Relaxed point defects in Ba2Cu2S3 (C2/m)

Each is one defect in a periodic cell, named by the atoms that it adds and removes. Nearby atoms may have rearranged, and its site needn't be the most stable one. Unless it was free, the lattice is the bulk crystal's, which may come from another functional.

One interstitial C atom (Ba16CCu16S24, charge +3, atomic moments summing to 0.6 μB), loosely relaxed in r2SCAN+rVV10:
57
Lattice="1.047 8.24 -6.2899 1.047 -8.24 -6.2899 -13.7196 0 0.0044" pbc="T T T"
Ba -2.956 0.035 -11.065
Cu 0.385 -0.022 -11.125
Cu -6.492 1.764 -11.047
S -0.592 -2.048 -10.85
S -7.553 -0.095 -10.846
S -0.445 2.043 -10.801
Ba -7.779 -4.122 -8.216
S -10.013 -2.054 -8.005
S -3.312 -0.081 -7.971
S -9.886 2.082 -8.036
S -3.098 -4.12 -7.928
S -3.22 4.12 -7.92
Cu -10.853 0.056 -7.78
Ba -0.682 -6.181 -7.749
Cu -10.932 -4.12 -7.74
Ba -0.681 -2.06 -7.748
Ba -7.555 -0.024 -7.74
Cu -4.098 2.049 -7.7
Ba -0.753 2.016 -7.688
Cu -10.843 4.12 -7.746
Ba -7.413 4.117 -7.732
Cu -4.097 6.191 -7.699
Ba -0.753 6.223 -7.687
Cu -4.124 -6.09 -7.616
Cu -4.124 -2.15 -7.617
S -12.659 -0.01 -6.356
S 0.996 4.12 -6.4
S -12.655 -4.121 -6.295
S -5.897 -5.752 -6.245
S -5.897 -2.49 -6.245
S -5.819 1.959 -6.193
S -5.819 6.28 -6.193
C -6.371 -4.121 -5.716
Ba -11.014 -6.238 -4.858
Ba -11.015 -2.004 -4.858
Ba -11.077 2.062 -4.875
Cu -7.689 2.105 -4.921
Cu -0.755 4.119 -4.868
Cu -7.69 6.133 -4.923
Ba -11.077 6.176 -4.875
Cu -0.584 -4.121 -4.768
Cu -7.538 -1.764 -4.757
Ba -4.003 -0.033 -4.776
Cu -0.662 0.021 -4.835
S -8.637 4.119 -4.85
Ba -4.119 4.117 -4.785
S -7.728 -4.121 -4.613
Ba -3.703 -4.122 -4.608
S -8.601 0.094 -4.556
S -1.639 2.047 -4.56
S -1.493 -2.044 -4.51
S -10.932 -2.083 -1.746
S -4.359 0.081 -1.68
S -11.061 2.053 -1.716
Cu -11.9 -0.056 -1.491
Ba -8.603 0.027 -1.451
S -13.705 0.009 -0.066

One interstitial Li atom (Ba16Cu16LiS24, charge +1), loosely relaxed in r2SCAN+rVV10:
57
Lattice="1.047 8.24 -6.2899 1.047 -8.24 -6.2899 -13.7196 0 0.0044" pbc="T T T"
Cu 0.418 -0.066 -11.157
Ba -2.973 0.028 -11.087
S -0.575 -2.069 -10.887
S -7.557 -0.016 -10.856
S -0.298 2.033 -10.789
S -3.437 4.13 -8.354
S -3.182 -4.111 -8.105
S -9.889 -2.046 -7.97
S -3.22 -0.025 -7.99
S -9.881 2.072 -7.966
Ba -0.668 -6.196 -7.794
Ba -7.485 -4.098 -7.807
Ba -0.675 -2.024 -7.8
Cu -4.144 2.05 -7.801
Cu -4.145 6.209 -7.798
Cu -4.094 -6.146 -7.66
Cu -10.756 -4.11 -7.726
Cu -4.097 -2.076 -7.665
Ba -7.462 -0.064 -7.717
Cu -10.786 0.014 -7.723
Ba -0.783 2.083 -7.731
Cu -10.82 4.13 -7.728
Ba -7.506 4.138 -7.691
Ba -0.782 6.176 -7.73
S -12.624 -4.108 -6.443
S 1.053 0.06 -6.427
S 1.03 4.131 -6.393
S -5.8 2.02 -6.2
S -5.8 6.239 -6.198
S -5.778 -6.012 -6.018
S -5.776 -2.209 -6.019
Ba -3.49 -4.104 -5.021
Cu -7.756 -6.223 -4.859
Cu -7.755 -1.99 -4.862
Cu -0.631 0.084 -4.871
Cu -7.647 2.066 -4.852
Ba -4.06 4.138 -4.898
Cu -0.709 4.128 -4.897
Cu -7.648 6.198 -4.85
Ba -11.074 -6.22 -4.801
Cu -0.429 -4.111 -4.794
Ba -11.069 -2 -4.796
Ba -4.024 -0.029 -4.804
Ba -10.988 2.092 -4.822
Ba -10.989 6.169 -4.824
S -8.645 -4.109 -4.562
S -8.604 0.039 -4.565
S -1.626 2.086 -4.599
S -8.535 4.132 -4.595
Li -6.367 -4.105 -4.475
S -1.344 -2.014 -4.502
S -10.931 -2.051 -1.678
S -4.267 0.044 -1.698
S -10.934 2.067 -1.683
Cu -11.835 0.007 -1.433
Ba -8.512 0.064 -1.43
S 0.004 -0.041 -0.137

One interstitial Li atom (Ba16Cu16LiS24, charge -1), relaxed in r2SCAN+rVV10:
57
Lattice="1.047 8.24 -6.2899 1.047 -8.24 -6.2899 -13.7196 0 0.0044" pbc="T T T"
Cu 0.326 0.003 -11.202
Ba -3.013 -0.021 -11.095
S -0.59 -2.023 -10.936
Ba -10.062 1.919 -10.898
S -0.506 2.066 -10.896
S -7.514 -0.039 -10.823
Cu -11.751 -3.783 -8.605
S -3.196 4.1 -8.06
S -3.156 -4.133 -8.04
S -3.167 -0.036 -8.005
Ba -7.272 -4.155 -7.894
S -9.894 -2.114 -7.885
Ba -0.528 -6.113 -7.847
Ba -0.62 -2.101 -7.816
S -9.878 2.029 -7.828
Ba -7.469 4.085 -7.791
S -9.848 6.121 -7.836
Cu -4.022 -6.188 -7.69
Cu -4.048 -2.085 -7.688
Ba -7.475 -0.04 -7.72
Cu -4.062 2.026 -7.711
Ba -0.706 2.051 -7.739
Cu -4.054 6.179 -7.7
Ba -0.717 6.163 -7.73
Cu -10.76 -0.044 -7.593
Cu -10.84 4.083 -7.632
Li -10.175 -4.202 -6.727
S 1.004 4.104 -6.383
S -12.663 0.008 -6.33
S -5.807 -6.181 -6.192
S -12.5 -4.129 -6.241
S -5.818 -2.111 -6.183
S -5.806 2.05 -6.206
S -5.793 6.103 -6.187
Cu -7.751 -6.205 -4.941
Cu -0.581 -4.135 -4.858
Cu -7.754 -2.091 -4.92
Cu -0.726 -0.042 -4.882
Cu -7.703 2.029 -4.888
Ba -3.917 4.091 -4.863
Cu -7.684 6.154 -4.87
Ba -3.967 -4.148 -4.845
Ba -4.053 -0.023 -4.801
S -8.708 -4.147 -4.711
Ba -11.082 6.11 -4.732
S -1.567 -2.103 -4.593
Ba -11.107 -1.965 -4.614
S -8.589 -0.017 -4.557
S -1.601 2.004 -4.639
Ba -11.135 2.111 -4.646
S -8.594 4.09 -4.645
Cu -0.31 4.151 -4.354
S -4.207 0.004 -1.723
Ba -8.446 -0.062 -1.46
S -10.795 1.969 -1.519
Cu -11.753 -0.045 -1.288
S -13.698 -0.025 -0.077

One interstitial Li atom (Ba16Cu16LiS24, atomic moments summing to 0.5 μB), loosely relaxed in r2SCAN+rVV10:
57
Lattice="1.047 8.24 -6.2899 1.047 -8.24 -6.2899 -13.7196 0 0.0044" pbc="T T T"
Ba -2.981 -0.034 -11.092
Cu 0.364 -0.007 -11.147
Ba -10.062 1.904 -10.934
S -0.535 -2.048 -10.839
S -7.492 -0.034 -10.833
S -0.485 2.063 -10.847
Cu -11.762 -3.544 -8.592
S -3.2 -4.13 -8.03
S -9.999 -2.126 -7.991
S -3.17 -0.018 -7.994
S -3.154 4.102 -8.021
Ba -7.238 -4.173 -7.886
S -9.901 2.019 -7.858
S -9.861 6.112 -7.885
Ba -0.627 -6.154 -7.773
Ba -7.465 4.067 -7.818
Cu -4.036 -6.201 -7.684
Cu -4.082 -2.066 -7.688
Ba -0.742 -2.057 -7.711
Ba -7.509 -0.054 -7.72
Cu -4.047 2.045 -7.705
Ba -0.695 2.044 -7.724
Cu -4.03 6.172 -7.694
Ba -0.701 6.157 -7.704
Cu -10.822 -0.039 -7.64
Cu -10.833 4.072 -7.63
Li -10.172 -4.232 -6.774
S -12.536 -4.13 -6.336
S 1.043 0.006 -6.313
S 1.024 4.095 -6.331
S -5.791 -6.214 -6.171
S -5.815 -2.097 -6.161
S -5.799 2.031 -6.22
S -5.771 6.101 -6.195
Cu -7.743 -6.2 -4.952
Cu -0.6 -4.129 -4.88
Cu -7.761 -2.11 -4.935
Cu -7.676 2.001 -4.894
Cu -7.634 6.159 -4.86
S -8.73 -4.153 -4.75
Ba -3.979 -4.149 -4.822
Ba -4.03 -0.02 -4.803
Cu -0.707 -0.019 -4.82
Ba -3.941 4.075 -4.844
Ba -10.966 6.145 -4.828
Ba -11.054 2.082 -4.671
S -8.54 4.082 -4.658
Ba -11.125 -1.974 -4.646
S -8.602 -0.042 -4.593
S -1.556 2.051 -4.574
S -1.553 -2.094 -4.53
Cu -0.405 4.179 -4.405
S -4.187 -0.008 -1.702
S -10.787 1.947 -1.555
Ba -8.454 -0.068 -1.469
Cu -11.775 -0.052 -1.326
S -13.703 -0.029 -0.08

One interstitial Ni atom (Ba16Cu16NiS24, charge +2, atomic moments summing to 1.8 μB), loosely relaxed in r2SCAN+rVV10:
57
Lattice="1.047 8.24 -6.2899 1.047 -8.24 -6.2899 -13.7196 0 0.0044" pbc="T T T"
Cu 0.38 -0.036 -11.157
Ba -2.974 0.032 -11.067
S -0.567 -2.063 -10.875
S -7.522 -0.017 -10.869
S -0.416 2.043 -10.828
Ba -7.588 -4.117 -8.142
S -3.218 -4.121 -7.989
S -9.921 -2.062 -7.984
S -3.236 -0.041 -7.968
S -9.886 2.055 -7.976
S -3.189 4.12 -7.974
Ba -0.673 -6.179 -7.774
Ba -0.674 -2.062 -7.775
Ba -7.502 -0.025 -7.751
Cu -10.808 -4.121 -7.721
Cu -10.809 0.006 -7.725
Ba -0.711 2.04 -7.734
Cu -4.062 2.052 -7.7
Cu -10.788 4.119 -7.721
Ba -7.413 4.124 -7.743
Cu -4.063 6.188 -7.701
Ba -0.711 6.2 -7.734
Cu -4.078 -6.148 -7.65
Cu -4.078 -2.094 -7.65
S -12.636 -4.12 -6.378
S 1.054 -0.001 -6.389
S 1.051 4.12 -6.381
S -5.82 -5.996 -6.174
S -5.82 -2.244 -6.174
S -5.794 1.991 -6.201
S -5.794 6.248 -6.201
Ni -6.648 -4.12 -5.387
Cu -0.668 0.035 -4.868
Cu -7.672 2.056 -4.919
Cu -0.711 4.119 -4.897
Cu -7.671 6.183 -4.918
Cu -7.658 -6.27 -4.829
Ba -11.081 -6.212 -4.795
Cu -0.559 -4.121 -4.826
Ba -11.08 -2.032 -4.794
Cu -7.658 -1.97 -4.83
Ba -4.022 -0.039 -4.775
Ba -11.034 2.044 -4.845
S -8.599 4.12 -4.833
Ba -4.065 4.122 -4.823
Ba -11.033 6.198 -4.845
Ba -3.694 -4.118 -4.715
S -8.618 -4.121 -4.563
S -8.569 0.016 -4.58
S -1.615 2.061 -4.585
S -1.462 -2.044 -4.538
S -10.934 -2.056 -1.686
S -4.282 0.04 -1.679
S -10.967 2.06 -1.695
Ba -8.548 0.016 -1.459
Cu -11.856 -0.007 -1.436
S 0.007 -0.001 -0.099

One interstitial Ni atom (Ba16Cu16NiS24, charge +4, atomic moments summing to 3.5 μB), loosely relaxed in r2SCAN+rVV10:
57
Lattice="1.047 8.24 -6.2899 1.047 -8.24 -6.2899 -13.7196 0 0.0044" pbc="T T T"
S -11.623 -0.002 -12.568
Ba -3.032 -0.022 -11.154
Cu 0.352 -0.026 -11.122
S -0.53 -2.073 -10.903
Cu -6.276 2.005 -10.904
S -0.426 2.051 -10.858
S -7.377 0.016 -10.821
Ni -5.29 3.989 -9.435
S -3.415 4.108 -8.302
S -3.159 -4.129 -8.149
S -3.2 0.016 -8.051
S -10.05 -2.074 -7.972
S -10.155 2.05 -8.017
Cu -4.304 2.003 -7.968
Cu -4.045 -6.201 -7.83
Ba -0.646 -6.186 -7.788
Cu -4.051 -2.057 -7.836
Ba -0.652 -2.074 -7.793
Cu -10.931 -0.028 -7.753
Ba -0.72 2.05 -7.766
Cu -11.034 4.108 -7.78
Ba -0.697 6.188 -7.767
Cu -10.884 -4.131 -7.75
Ba -7.524 -4.122 -7.672
Ba -7.549 -0.022 -7.723
Ba -7.766 4.125 -7.499
S -5.764 -6.19 -6.304
S -12.629 -4.127 -6.304
S -5.773 -2.067 -6.314
S 1.043 -0.002 -6.305
S -5.864 2.05 -6.281
S 1.001 4.114 -6.277
S -5.853 6.171 -6.273
Ba -3.863 -4.115 -5.085
Ba -4.086 -0.018 -4.865
Ba -4.103 4.121 -4.913
Ba -10.906 -6.19 -4.819
Cu -0.594 -4.13 -4.801
Ba -10.93 -2.052 -4.817
Cu -0.695 0.007 -4.848
Cu -7.581 2.039 -4.752
Ba -10.981 2.053 -4.796
Cu -0.746 4.108 -4.832
Ba -10.974 6.168 -4.79
Cu -7.365 -2.032 -4.672
Cu -7.574 6.182 -4.749
S -1.465 -2.068 -4.569
S -1.582 2.05 -4.611
S -8.433 -0.038 -4.535
S -8.467 4.111 -4.436
S -8.21 -4.129 -4.281
S -4.242 -0.039 -1.761
S -11.211 -2.068 -1.724
S -11.093 2.051 -1.683
Cu -5.307 -2.034 -1.629
Cu -11.977 0.008 -1.445
Ba -8.586 -0.017 -1.427

One interstitial Ni atom (Ba16Cu16NiS24), loosely relaxed in r2SCAN+rVV10:
57
Lattice="1.047 8.24 -6.2899 1.047 -8.24 -6.2899 -13.7196 0 0.0044" pbc="T T T"
Ba -3.03 0.034 -11.133
Cu 0.311 -0.012 -11.137
S -0.606 -2.067 -10.877
Cu -6.25 1.994 -10.895
S -7.41 0.006 -10.845
S -0.543 2.055 -10.842
Ni -5.289 4.006 -9.436
S -3.443 4.102 -8.274
S -3.079 -4.131 -8.101
S -9.971 -2.067 -7.998
S -3.171 0.007 -8.029
Cu -4.331 1.995 -7.978
S -10.038 2.053 -8.031
Cu -4.007 -6.189 -7.827
Ba -0.669 -6.204 -7.757
Cu -4.008 -2.078 -7.813
Ba -0.671 -2.054 -7.76
Cu -10.95 4.113 -7.762
Cu -10.864 -4.125 -7.731
Ba -7.549 -4.122 -7.685
Cu -10.891 -0.014 -7.735
Ba -7.545 0.027 -7.738
Ba -0.787 2.05 -7.743
Ba -0.761 6.17 -7.745
Ba -7.67 4.111 -7.534
S -5.793 -6.204 -6.397
S -5.797 -2.047 -6.376
S -12.636 -4.134 -6.279
S 1.044 -0.007 -6.3
S 1.009 4.107 -6.304
S 1.048 8.233 -6.287
S -5.835 2.037 -6.187
S -5.829 6.191 -6.209
Ba -3.959 -4.125 -5.052
Ba -4.074 4.112 -4.893
Cu -0.763 4.114 -4.853
Ba -10.84 -6.189 -4.844
Cu -0.676 -4.127 -4.819
Ba -10.865 -2.069 -4.841
Ba -4.074 -0.043 -4.848
Cu -0.729 0.002 -4.85
Ba -10.959 2.032 -4.827
Cu -7.621 2.052 -4.758
Ba -10.957 6.188 -4.823
Cu -7.619 6.161 -4.773
Cu -7.381 -2.04 -4.672
S -1.584 -2.066 -4.555
S -8.479 -0.029 -4.555
S -1.652 2.052 -4.582
S -8.549 4.109 -4.485
S -8.183 -4.137 -4.308
S -11.091 -2.066 -1.738
S -4.195 -0.03 -1.74
S -11.022 2.053 -1.713
Cu -5.292 -2.04 -1.624
Cu -11.945 0.003 -1.442
Ba -8.601 -0.035 -1.448

One interstitial Ni atom (Ba16Cu16NiS24, charge -2), loosely relaxed in r2SCAN+rVV10:
57
Lattice="1.047 8.24 -6.2899 1.047 -8.24 -6.2899 -13.7196 0 0.0044" pbc="T T T"
Ba -3.107 0.038 -11.106
Cu 0.31 -0.009 -11.117
S -7.404 -0.01 -10.884
S -0.589 -2.067 -10.814
S -0.56 2.051 -10.793
Cu -6.018 1.936 -10.498
Ni -5.289 4.094 -9.436
Cu -4.561 1.936 -8.377
S -3.43 4.119 -8.17
S -3.087 -4.131 -8.079
S -9.99 -2.068 -8.06
S -10.02 2.049 -8.081
S -3.174 -0.011 -7.992
Cu -4.062 -6.173 -7.81
Cu -10.887 -4.13 -7.756
Cu -4.057 -2.089 -7.804
Cu -10.892 -0.01 -7.762
Ba -7.472 0.036 -7.766
Cu -10.933 4.105 -7.792
Ba -0.723 -6.189 -7.706
Ba -7.544 -4.122 -7.68
Ba -0.721 -2.07 -7.706
Ba -0.9 2.059 -7.693
Ba -0.897 6.162 -7.695
Ba -7.586 4.115 -7.582
S -5.832 -6.197 -6.383
S -5.833 -2.062 -6.383
S 1.046 -0.01 -6.295
S 0.999 4.109 -6.338
S 1.048 8.23 -6.294
S -12.625 -4.131 -6.245
S -5.794 2.045 -6.202
S -5.795 6.179 -6.199
Ba -4.04 -4.126 -5.002
Ba -10.726 -6.183 -4.891
Ba -10.728 -2.077 -4.89
Ba -10.905 2.052 -4.878
Ba -4.082 4.113 -4.903
Ba -10.906 6.17 -4.878
Cu -0.695 -4.133 -4.795
Ba -4.153 -0.068 -4.821
Cu -0.739 -0.013 -4.828
Cu -7.564 2.069 -4.773
Cu -0.738 4.11 -4.824
Cu -7.569 6.151 -4.776
S -8.447 -0.01 -4.593
S -1.603 -2.075 -4.503
S -1.637 2.047 -4.524
S -8.54 4.11 -4.505
S -8.195 -4.121 -4.413
Cu -7.077 -1.982 -4.214
Cu -5.598 -1.979 -2.08
S -11.071 -2.076 -1.791
S -11.037 2.046 -1.77
S -4.226 -0.012 -1.699
Ba -8.522 -0.066 -1.473
Cu -11.937 -0.014 -1.47

One interstitial Ni atom (Ba16Cu16NiS24, charge -1, atomic moments summing to 0.3 μB), loosely relaxed in r2SCAN+rVV10:
57
Lattice="1.047 8.24 -6.2899 1.047 -8.24 -6.2899 -13.7196 0 0.0044" pbc="T T T"
Ba -3.061 0.024 -11.13
Cu 0.317 -0.017 -11.123
S -7.392 0.005 -10.852
S -0.597 -2.072 -10.841
S -0.542 2.048 -10.815
Cu -6.135 1.995 -10.697
Cu -4.448 1.993 -8.184
S -3.444 4.11 -8.219
S -3.098 -4.132 -8.099
S -10.038 2.046 -8.058
S -9.982 -2.072 -8.031
S -3.188 0.007 -8.022
Cu -4.05 -6.184 -7.832
Cu -4.048 -2.08 -7.827
Cu -10.898 -0.019 -7.752
Cu -10.947 4.106 -7.775
Ba -0.706 -6.19 -7.728
Cu -10.875 -4.132 -7.746
Ba -7.546 -4.135 -7.682
Ba -0.707 -2.071 -7.73
Ba -7.519 0.025 -7.745
Ba -0.844 2.06 -7.716
Ba -0.841 6.158 -7.717
Ba -7.637 4.107 -7.559
S -5.814 -6.203 -6.376
S -5.814 -2.059 -6.373
S -12.63 -4.131 -6.263
S 1.047 -0.011 -6.295
S 1.002 4.108 -6.318
S 1.047 8.228 -6.293
S -5.811 2.036 -6.21
S -5.811 6.18 -6.211
Ba -3.988 -4.133 -5.026
Ba -10.782 -6.181 -4.867
Ba -10.786 -2.082 -4.867
Ba -10.919 2.05 -4.854
Ba -4.08 4.109 -4.901
Ba -10.92 6.169 -4.853
Cu -0.681 -4.131 -4.806
Ba -4.107 -0.048 -4.838
Cu -0.731 -0.008 -4.836
Cu -7.574 2.059 -4.753
Cu -0.752 4.108 -4.834
Cu -7.579 6.16 -4.759
S -8.444 -0.024 -4.561
S -1.644 2.046 -4.55
S -1.592 -2.072 -4.525
S -8.529 4.108 -4.485
S -8.184 -4.127 -4.367
Cu -7.19 -2.007 -4.414
Ni -6.337 -4.125 -3.15
Cu -5.482 -2.01 -1.878
S -11.084 -2.073 -1.769
S -4.228 -0.026 -1.733
S -11.031 2.045 -1.743
Cu -11.945 -0.009 -1.461
Ba -8.565 -0.045 -1.452

One interstitial Ni atom (Ba16Cu16NiS24, charge +1, atomic moments summing to 0.9 μB), loosely relaxed in r2SCAN+rVV10:
57
Lattice="1.047 8.24 -6.2899 1.047 -8.24 -6.2899 -13.7196 0 0.0044" pbc="T T T"
Cu 0.37 -0.032 -11.16
Ba -2.99 0.052 -11.088
S -0.574 -2.06 -10.881
S -7.546 -0.027 -10.863
S -0.424 2.046 -10.823
Ba -7.567 -4.121 -8.122
S -3.14 -4.121 -7.992
S -9.92 -2.062 -7.994
S -3.188 -0.033 -7.983
S -9.885 2.054 -7.969
S -3.163 4.12 -7.987
Ba -0.682 -6.171 -7.779
Ba -0.682 -2.069 -7.779
Cu -10.807 -4.121 -7.718
Cu -10.805 0.004 -7.72
Ba -7.488 -0.036 -7.738
Cu -4.04 2.056 -7.7
Ba -0.705 2.052 -7.738
Cu -10.785 4.119 -7.706
Ba -7.411 4.119 -7.744
Cu -4.04 6.184 -7.7
Ba -0.704 6.187 -7.737
Cu -4.07 -6.155 -7.646
Cu -4.069 -2.086 -7.646
S -12.639 -4.12 -6.378
S 1.055 -0.004 -6.384
S 1.048 4.12 -6.373
S -5.818 -6.003 -6.179
S -5.818 -2.238 -6.18
S -5.788 1.999 -6.208
S -5.787 6.24 -6.207
Ni -6.704 -4.12 -5.352
Cu -0.678 0.031 -4.87
Cu -7.668 2.056 -4.917
Cu -0.722 4.119 -4.897
Cu -7.668 6.183 -4.917
Cu -7.689 -6.271 -4.839
Ba -11.069 -6.204 -4.793
Ba -3.734 -4.121 -4.755
Cu -0.565 -4.12 -4.824
Ba -11.068 -2.038 -4.792
Cu -7.689 -1.97 -4.839
Ba -4.039 -0.052 -4.799
Ba -11.028 2.059 -4.843
S -8.593 4.12 -4.812
Ba -4.071 4.119 -4.817
Ba -11.028 6.182 -4.844
S -8.594 0.026 -4.573
S -1.621 2.059 -4.591
S -8.69 -4.12 -4.54
S -1.472 -2.047 -4.533
S -10.932 -2.056 -1.68
S -4.235 0.032 -1.693
S -10.967 2.061 -1.705
Cu -11.853 -0.005 -1.431
Ba -8.536 0.036 -1.449
S 0.008 0.003 -0.095

One interstitial Co atom (Ba16CoCu16S24, charge +3, atomic moments summing to 1.8 μB), relaxed in r2SCAN+rVV10:
57
Lattice="1.047 8.24 -6.2899 1.047 -8.24 -6.2899 -13.7196 0 0.0044" pbc="T T T"
Ba -2.964 0.046 -11.061
Cu 0.419 -0.045 -11.134
S -0.49 -2.065 -10.864
S -7.567 -0.029 -10.855
S -0.345 2.041 -10.814
Ba -7.565 -4.109 -8.117
S -3.195 -4.114 -7.988
S -9.91 -2.049 -7.952
S -3.207 -0.039 -7.963
S -9.935 2.069 -7.96
S -3.191 4.125 -7.996
Ba -0.679 -6.176 -7.764
Ba -0.678 -2.057 -7.765
Cu -10.778 -4.115 -7.708
Cu -10.803 0.019 -7.718
Ba -7.48 -0.022 -7.746
Ba -0.715 2.044 -7.74
Cu -4.063 2.055 -7.697
Cu -10.789 4.123 -7.687
Ba -7.358 4.122 -7.726
Cu -4.063 6.194 -7.692
Ba -0.715 6.201 -7.74
Cu -4.095 -6.147 -7.62
Cu -4.095 -2.08 -7.629
S -12.619 -4.118 -6.395
S -12.652 0.01 -6.384
S 1.054 4.122 -6.379
S -5.786 1.976 -6.18
S -5.787 6.268 -6.177
S -5.821 -5.962 -6.134
S -5.812 -2.271 -6.14
Co -6.612 -4.116 -5.262
Cu -7.679 2.058 -4.917
Cu -0.689 4.125 -4.885
Cu -7.679 6.183 -4.912
Cu -7.654 -6.305 -4.814
Ba -11.085 -6.21 -4.79
Cu -0.493 -4.116 -4.809
Ba -11.087 -2.029 -4.793
Cu -7.654 -1.942 -4.831
Ba -4.008 -0.036 -4.771
Cu -0.628 0.052 -4.843
Ba -11.046 2.053 -4.799
S -8.611 4.12 -4.818
Ba -4.08 4.123 -4.827
Ba -11.046 6.191 -4.797
Ba -3.615 -4.117 -4.724
S -8.637 -4.123 -4.562
S -8.601 0.026 -4.568
S -1.536 2.073 -4.573
S -1.392 -2.034 -4.523
S -10.984 -2.061 -1.672
S -4.26 0.051 -1.671
S -10.957 2.059 -1.665
Cu -11.851 -0.01 -1.428
Ba -8.53 0.028 -1.444
S -13.701 -0.004 -0.096

One interstitial Co atom (Ba16CoCu16S24, charge +1, atomic moments summing to 1.9 μB), loosely relaxed in r2SCAN+rVV10:
57
Lattice="1.047 8.24 -6.2899 1.047 -8.24 -6.2899 -13.7196 0 0.0044" pbc="T T T"
Ba -2.989 0.048 -11.073
Cu 0.393 -0.041 -11.144
S -0.565 -2.059 -10.867
S -7.55 -0.055 -10.844
S -0.392 2.041 -10.815
Ba -7.527 -4.113 -8.051
S -3.145 -4.116 -8.012
S -9.91 -2.058 -7.965
S -3.181 -0.031 -7.966
S -9.886 2.066 -7.962
S -3.172 4.123 -8.01
Ba -0.67 -6.17 -7.775
Ba -0.671 -2.062 -7.776
Cu -4.06 -6.15 -7.651
Cu -10.778 -4.118 -7.685
Cu -4.062 -2.082 -7.655
Cu -10.795 0.011 -7.712
Ba -7.49 -0.034 -7.726
Cu -4.041 2.059 -7.713
Ba -0.703 2.054 -7.728
Cu -10.791 4.123 -7.694
Ba -7.426 4.128 -7.749
Cu -4.041 6.188 -7.712
Ba -0.704 6.189 -7.729
S -12.625 -4.117 -6.37
S -12.652 0.02 -6.373
S 1.053 4.124 -6.354
S -5.814 -6.011 -6.157
S -5.814 -2.222 -6.158
S -5.781 2.009 -6.211
S -5.781 6.236 -6.211
Co -6.638 -4.116 -5.186
Cu -0.652 0.049 -4.85
Cu -7.642 2.068 -4.895
Cu -0.709 4.124 -4.878
Cu -7.642 6.178 -4.895
Cu -7.7 -6.314 -4.816
Ba -11.07 -6.216 -4.773
Ba -3.675 -4.115 -4.801
Cu -0.538 -4.117 -4.819
Ba -11.069 -2.02 -4.773
Cu -7.698 -1.919 -4.817
Ba -4.035 -0.048 -4.784
Ba -11.01 2.074 -4.821
S -8.567 4.123 -4.76
Ba -4.057 4.127 -4.809
Ba -11.009 6.172 -4.819
S -8.681 -4.118 -4.559
S -8.597 0.061 -4.554
S -1.612 2.067 -4.576
S -1.437 -2.034 -4.525
S -10.933 -2.06 -1.672
S -4.228 0.037 -1.676
S -10.955 2.062 -1.675
Cu -11.842 -0.006 -1.422
Ba -8.534 0.029 -1.435
S -13.699 -0.015 -0.084

One interstitial Co atom (Ba16CoCu16S24, charge -1, atomic moments summing to 2 μB), relaxed in r2SCAN+rVV10:
57
Lattice="1.047 8.24 -6.2899 1.047 -8.24 -6.2899 -13.7196 0 0.0044" pbc="T T T"
Ba -3.087 0.009 -11.132
Cu 0.321 -0.021 -11.107
S -7.385 0.003 -10.851
S -0.596 -2.071 -10.834
S -0.536 2.045 -10.797
Cu -6.013 1.949 -10.528
Co -5.29 4.111 -9.427
Cu -4.524 1.945 -8.356
S -3.403 4.11 -8.187
S -3.092 -4.132 -8.099
S -10.055 2.046 -8.082
S -9.985 -2.069 -8.039
S -3.182 -0.002 -8.019
Cu -4.057 -6.184 -7.815
Cu -4.057 -2.081 -7.81
Cu -10.907 -0.019 -7.767
Cu -10.986 4.101 -7.808
Ba -0.709 -6.185 -7.724
Cu -10.876 -4.13 -7.748
Ba -7.535 -4.133 -7.69
Ba -0.709 -2.078 -7.726
Ba -7.495 0.021 -7.747
Ba -0.83 2.031 -7.705
Ba -0.826 6.193 -7.705
Ba -7.704 4.107 -7.527
S -5.811 -6.184 -6.357
S -5.811 -2.079 -6.354
S -12.623 -4.13 -6.259
S 1.046 -0.01 -6.292
S 0.997 4.111 -6.316
S -12.671 8.233 -6.285
S -5.819 2.061 -6.233
S -5.82 6.156 -6.24
Ba -3.94 -4.134 -5.05
Ba -10.787 -6.209 -4.88
Ba -10.795 -2.046 -4.879
Ba -10.918 2.056 -4.858
Ba -4.095 4.112 -4.898
Ba -10.92 6.167 -4.857
Cu -0.651 -4.14 -4.777
Ba -4.131 -0.035 -4.838
Cu -0.726 -0.014 -4.817
Cu -7.567 2.062 -4.77
Cu -0.757 4.107 -4.832
Cu -7.566 6.163 -4.772
S -8.44 -0.017 -4.562
S -1.581 -2.079 -4.507
S -1.64 2.042 -4.544
S -8.536 4.114 -4.482
S -8.211 -4.123 -4.381
Cu -7.092 -1.966 -4.244
Cu -5.577 -1.971 -2.057
S -11.106 -2.076 -1.791
S -11.037 2.046 -1.751
S -4.232 -0.024 -1.734
Cu -11.955 -0.008 -1.482
Ba -8.548 -0.036 -1.458
